Relaxed structures from a DFT study of the aqueous equilibrium [Ti(OH)4(H2O)2] + C6H6O3 ⇌ [Ti(C6H5O3)(OH)3(H2O)] + 2 H2O; ligand, in any protonation state: maltolate

They can include metastable forms and fragments. Learned potentials proposed many of the starting structures.

A dissolved species (6 C, 10 H, 7 O and 1 Ti atoms, singlet), relaxed in B3LYP-D4 in a continuum of water:
24
pbc="F F F"
Ti 1.541 1.493 0.436
C -3.072 -0.035 -0.835
C -1.942 -0.775 -0.22
O -2.211 -2.078 0.048
C -1.316 -2.898 0.602
C -0.06 -2.488 0.941
C 0.291 -1.135 0.688
O 1.421 -0.594 0.943
C -0.698 -0.273 0.092
O -0.3 0.973 -0.106
H -2.779 1.003 -1.032
H -3.946 -0.04 -0.163
H -3.373 -0.511 -1.782
H -1.707 -3.906 0.743
H 0.646 -3.185 1.393
O 3.356 1.254 0.743
O 1.51 3.117 -0.464
O 1.071 2.115 2.115
O 1.993 0.564 -1.615
H 3.743 0.381 0.904
H 1.573 3.161 -1.43
H 0.134 2.278 2.304
H 2.82 0.87 -2.02
H 1.306 0.71 -2.286

A dissolved species (6 C, 8 H, 6 O and 1 Ti atoms, singlet), relaxed in B3LYP-D4 in a continuum of water:
21
pbc="F F F"
Ti 0.689 2.213 0.779
C 1.232 -2.743 0.244
C 0.158 -1.833 -0.224
O -0.838 -2.449 -0.908
C -1.887 -1.791 -1.405
C -2.041 -0.443 -1.265
C -1.034 0.266 -0.559
O -1.007 1.525 -0.33
C 0.083 -0.473 -0.034
O 0.975 0.271 0.613
H 0.815 -3.521 0.904
H 1.705 -3.249 -0.614
H 1.995 -2.177 0.792
H -2.584 -2.451 -1.922
H -2.911 0.063 -1.684
O 2.237 2.335 1.738
O 1.068 3.356 -0.611
O -0.494 2.932 1.99
H 2.86 1.653 2.028
H 0.419 3.52 -1.313
H -1.44 2.997 1.78

A dissolved species (6 C, 8 H, 6 O and 1 Ti atoms, singlet), relaxed in B3LYP-D4 in a continuum of water:
21
pbc="F F F"
Ti 0.733 -2.276 -0.536
C -1.534 1.321 2.173
C -0.77 1.394 0.904
O -0.677 2.638 0.376
C -0.027 2.898 -0.759
C 0.6 1.924 -1.484
C 0.539 0.599 -0.988
O 1.068 -0.442 -1.527
C -0.17 0.35 0.236
O -0.163 -0.92 0.609
H -1.561 0.287 2.537
H -2.567 1.676 2.021
H -1.068 1.962 2.938
H -0.06 3.955 -1.025
H 1.123 2.17 -2.408
O 1.998 -2.874 -1.726
O -0.766 -3.133 -1.15
O 1.373 -3.138 0.963
H 2.517 -2.343 -2.348
H -1.595 -3.099 -0.644
H 1.007 -2.948 1.841

A dissolved species (6 C, 8 H, 6 O and 1 Ti atoms, singlet), relaxed in B3LYP-D4 in a continuum of water:
21
pbc="F F F"
Ti -1.282 -1.906 -0.842
C 2.403 0.389 1.695
C 1.274 0.947 0.91
O 1.246 2.3 0.852
C 0.303 2.977 0.194
C -0.713 2.357 -0.474
C -0.741 0.94 -0.457
O -1.611 0.187 -1.026
C 0.289 0.24 0.26
O 0.174 -1.081 0.217
H 2.351 -0.707 1.703
H 2.369 0.76 2.732
H 3.366 0.701 1.258
H 0.445 4.056 0.259
H -1.467 2.941 -1.002
O -1.145 -3.404 0.221
O -3.088 -1.998 -1.175
O -0.497 -2.304 -2.444
H -0.413 -3.561 0.837
H -3.691 -1.241 -1.226
H 0.429 -2.593 -2.492

A dissolved species (6 C, 10 H, 7 O and 1 Ti atoms, singlet), relaxed in B3LYP-D4 in a continuum of water:
24
pbc="F F F"
Ti -0.344 0.392 -2.266
C -2.234 -0.51 1.631
C -0.765 -0.354 1.779
O -0.253 -0.791 2.94
C 1.048 -0.708 3.217
C 1.931 -0.176 2.326
C 1.459 0.297 1.077
O 2.303 0.797 0.218
C 0.052 0.216 0.807
O -0.468 0.672 -0.309
H -2.659 -1.003 2.515
H -2.465 -1.104 0.732
H -2.709 0.475 1.498
H 1.298 -1.106 4.2
H 2.992 -0.121 2.57
O -1.912 1.332 -2.552
O 0.025 0.14 -4.063
O -0.471 -1.436 -1.878
O 1.35 1.32 -2.029
H 1.967 1.318 -2.775
H -2.483 1.563 -1.803
H 0.816 -0.231 -4.481
H 1.895 1.049 -0.721
H -0.373 -2.035 -2.634

A dissolved species (6 C, 8 H, 6 O and 1 Ti atoms, singlet), relaxed in B3LYP-D4 in a continuum of water:
21
pbc="F F F"
Ti 1.127 -2.158 -0.219
C -2.749 0.935 0.612
C -1.325 1.225 0.316
O -1.027 2.546 0.238
C 0.202 2.996 -0.021
C 1.261 2.159 -0.228
C 1.018 0.763 -0.163
O 1.882 -0.169 -0.331
C -0.317 0.31 0.118
O -0.441 -1.01 0.16
H -3.397 1.346 -0.18
H -2.907 -0.149 0.677
H -3.046 1.402 1.565
H 0.249 4.085 -0.044
H 2.252 2.561 -0.437
O 2.85 -2.564 0.277
O 0.278 -3.52 0.679
O 1.025 -2.562 -1.999
H 3.546 -1.915 0.461
H -0.656 -3.504 0.938
H 0.176 -2.777 -2.419

A dissolved species with 12 outer waters (6 C, 34 H, 19 O and 1 Ti atoms, singlet), relaxed in B3LYP-D4 in a continuum of water:
60
pbc="F F F"
Ti 0.154 -0.274 1.104
C -4.23 -1.463 -1.105
C -3.261 -2.305 -0.36
O -3.632 -3.6 -0.218
C -2.879 -4.5 0.413
C -1.674 -4.18 0.971
C -1.228 -2.839 0.865
O -0.123 -2.38 1.337
C -2.055 -1.894 0.166
O -1.566 -0.668 0.084
H -4.027 -0.401 -0.919
H -5.259 -1.701 -0.797
H -4.149 -1.646 -2.191
H -3.336 -5.489 0.429
H -1.084 -4.939 1.484
O 1.831 -0.472 1.815
O 0.217 1.439 0.318
O -0.723 0.232 2.623
O 1.071 -1.003 -0.836
H 2.487 -1.214 1.902
H 0.371 1.51 -0.646
H -1.624 0.639 2.555
H 1.788 -0.425 -1.207
H 0.42 -1.096 -1.548
O 2.963 0.735 -1.721
H 3.325 0.992 -0.832
H 3.72 0.446 -2.252
O 3.659 1.322 0.831
H 2.987 0.715 1.234
H 3.259 2.213 0.93
O 1.872 3.48 0.968
H 1.231 2.727 0.865
H 1.695 3.854 1.844
O 0.659 2.092 -2.459
H 0.602 3 -2.082
H 1.573 1.767 -2.306
O -3.417 2.393 -1.894
H -2.788 1.684 -2.191
H -3.386 3.067 -2.59
O -1.956 3.111 0.351
H -1.195 2.478 0.349
H -2.483 2.882 -0.452
O -3.137 1.51 2.27
H -2.803 2.17 1.612
H -3.419 2.036 3.034
O 5.544 -0.75 0.522
H 5.019 0.076 0.572
H 5.614 -0.941 -0.426
O -1.59 0.452 -2.443
H -0.771 0.994 -2.474
H -1.591 0.052 -1.543
O 2.013 -4.099 0.732
H 1.259 -3.512 0.963
H 2.038 -4.093 -0.236
O 3.757 -2.352 1.972
H 3.303 -3.039 1.433
H 4.411 -1.912 1.383
O 0.245 4.526 -1.107
H -0.598 4.245 -0.699
H 0.9 4.349 -0.396

A dissolved species with 12 outer waters (6 C, 34 H, 19 O and 1 Ti atoms, singlet), relaxed in B3LYP-D4 in a continuum of water:
60
pbc="F F F"
Ti -0.052 -0.022 -0.227
C -4.88 -1.376 -0.856
C -3.67 -2.185 -0.559
O -3.902 -3.515 -0.433
C -2.934 -4.391 -0.162
C -1.633 -4.016 0.002
C -1.317 -2.636 -0.118
O -0.151 -2.126 0.002
C -2.387 -1.713 -0.393
O -2.018 -0.443 -0.468
H -4.596 -0.431 -1.335
H -5.426 -1.138 0.074
H -5.559 -1.935 -1.516
H -3.305 -5.414 -0.096
H -0.865 -4.757 0.219
O 1.802 -0.243 -0.282
O -0.298 1.704 -0.876
O -0.173 0.338 1.573
O -0.031 -0.645 -2.426
H 2.255 -0.998 0.171
H -0.624 1.83 -1.795
H -1.02 0.579 2.032
H 0.902 -0.589 -2.747
H -0.497 0.023 -2.971
O 1.855 2.539 -3.638
H 2.333 3.087 -4.279
H 1.872 3.038 -2.784
O 3.211 -0.883 3.491
H 2.686 -1.32 4.179
H 2.747 -0.023 3.318
O 3.102 -2.192 1.124
H 4.017 -2.303 0.821
H 3.17 -1.745 2.01
O -0.776 1.747 -3.613
H -1.41 2.221 -4.172
H 0.116 2.115 -3.816
O -3.565 1.654 0.342
H -3.055 0.896 -0.037
H -3.128 2.443 -0.014
O 0.675 3.637 3.962
H 1.147 2.875 3.546
H 0.358 4.163 3.213
O 2.633 -0.08 -2.915
H 2.459 0.846 -3.194
H 2.544 -0.067 -1.935
O 1.938 1.45 2.829
H 1.148 1.037 2.39
H 2.496 1.739 2.067
O 3.332 1.922 0.482
H 2.853 1.119 0.164
H 2.878 2.645 -0.001
O 1.672 3.537 -1.089
H 0.908 2.926 -0.908
H 1.351 4.431 -0.898
O 1.82 -4.653 1.37
H 2.292 -3.792 1.296
H 2.463 -5.248 1.784
O -2.486 1.075 2.794
H -2.954 1.389 1.98
H -2.319 1.874 3.317

A dissolved species with 12 outer waters (6 C, 32 H, 18 O and 1 Ti atoms, singlet), relaxed in B3LYP-D4 in a continuum of water:
57
pbc="F F F"
Ti 0.54 0.787 1.216
C 0.424 -4.147 0.256
C -0.462 -3.06 -0.229
O -1.458 -3.473 -1.049
C -2.347 -2.634 -1.584
C -2.325 -1.292 -1.341
C -1.312 -0.793 -0.48
O -1.15 0.426 -0.134
C -0.361 -1.72 0.065
O 0.574 -1.174 0.84
H -0.178 -4.996 0.615
H 1.07 -4.511 -0.561
H 1.061 -3.78 1.07
H -3.071 -3.145 -2.219
H -3.066 -0.634 -1.794
O 2.018 0.651 2.241
O 1.15 1.973 -0.047
O -0.646 1.483 2.406
H 2.948 0.398 1.979
H 0.575 2.36 -0.758
H -1.603 1.707 2.205
O -4.049 -0.634 1.775
H -4.076 -0.923 0.851
H -3.353 -1.199 2.198
O -0.854 -0.247 4.541
H 0.044 -0.493 4.81
H -0.73 0.431 3.833
O -2.16 -2.146 3.064
H -1.631 -1.51 3.609
H -1.521 -2.556 2.462
O 2.753 0.531 -1.796
H 2.862 -0.346 -1.365
H 2.232 1.056 -1.142
O -3.22 1.992 1.906
H -3.556 1.063 1.852
H -3.213 2.301 0.976
O 0.463 0.526 -3.396
H -0.097 -0.215 -3.118
H 1.299 0.421 -2.884
O -2.748 2.443 -0.897
H -3.484 2.149 -1.455
H -2.24 1.622 -0.674
O -0.284 2.897 -2.18
H -1.217 2.853 -1.875
H -0.126 2.059 -2.681
O 5.125 1.58 -0.72
H 4.983 2.528 -0.574
H 4.326 1.278 -1.212
O 4.479 -0.1 1.427
H 4.775 0.566 0.764
H 4.128 -0.831 0.873
O 0.369 5.182 -3.582
H -0.034 5.108 -4.46
H 0.108 4.353 -3.115
O 3.028 -1.78 -0.234
H 3.074 -2.711 -0.5
H 2.161 -1.672 0.224

A dissolved species with 12 outer waters (6 C, 32 H, 18 O and 1 Ti atoms, singlet), relaxed in B3LYP-D4 in a continuum of water:
57
pbc="F F F"
Ti 0.289 -0.933 0.065
C -0.084 -5.942 0.19
C -0.865 -4.94 -0.578
O -1.804 -5.476 -1.398
C -2.599 -4.728 -2.167
C -2.522 -3.368 -2.195
C -1.556 -2.737 -1.364
O -1.341 -1.483 -1.277
C -0.73 -3.574 -0.533
O 0.133 -2.908 0.236
H -0.701 -6.379 0.993
H 0.238 -6.761 -0.472
H 0.795 -5.47 0.643
H -3.291 -5.33 -2.756
H -3.184 -2.79 -2.841
O 1.476 -0.866 1.45
O 1.255 -0.352 -1.351
O -0.894 0.358 0.662
H 1.219 -1.027 2.397
H 0.79 0.113 -2.102
H -1.465 0.81 -0.021
O -0.633 4.092 -0.615
H -0.868 5.028 -0.701
H 0.115 3.932 -1.249
O -2.113 1.791 -1.286
H -1.743 2.669 -1.043
H -1.538 1.505 -2.028
O -1.746 0.112 3.308
H -1.535 0.183 2.349
H -1.708 1.042 3.63
O 2.619 1.703 1.795
H 1.773 2.207 1.81
H 2.314 0.772 1.711
O 2.557 5.148 -3.999
H 2.92 5.918 -3.532
H 3.317 4.773 -4.472
O 1.35 3.34 -2.289
H 1.816 3.975 -2.881
H 2.05 2.852 -1.781
O 0.045 2.745 1.693
H -0.166 3.348 0.943
H -0.264 1.863 1.373
O -1.409 2.803 3.999
H -2.211 3.335 3.885
H -0.9 2.919 3.157
O 3.093 1.735 -0.939
H 3.018 1.84 0.04
H 2.554 0.931 -1.109
O -0.053 1.183 -3.131
H 0.461 2.02 -2.981
H -0.06 1.031 -4.087
O 0.507 -1.21 3.96
H -0.332 -0.686 3.835
H 0.958 -0.833 4.73
O 0.171 -3.799 2.928
H 0.19 -3.528 1.987
H 0.293 -2.957 3.412
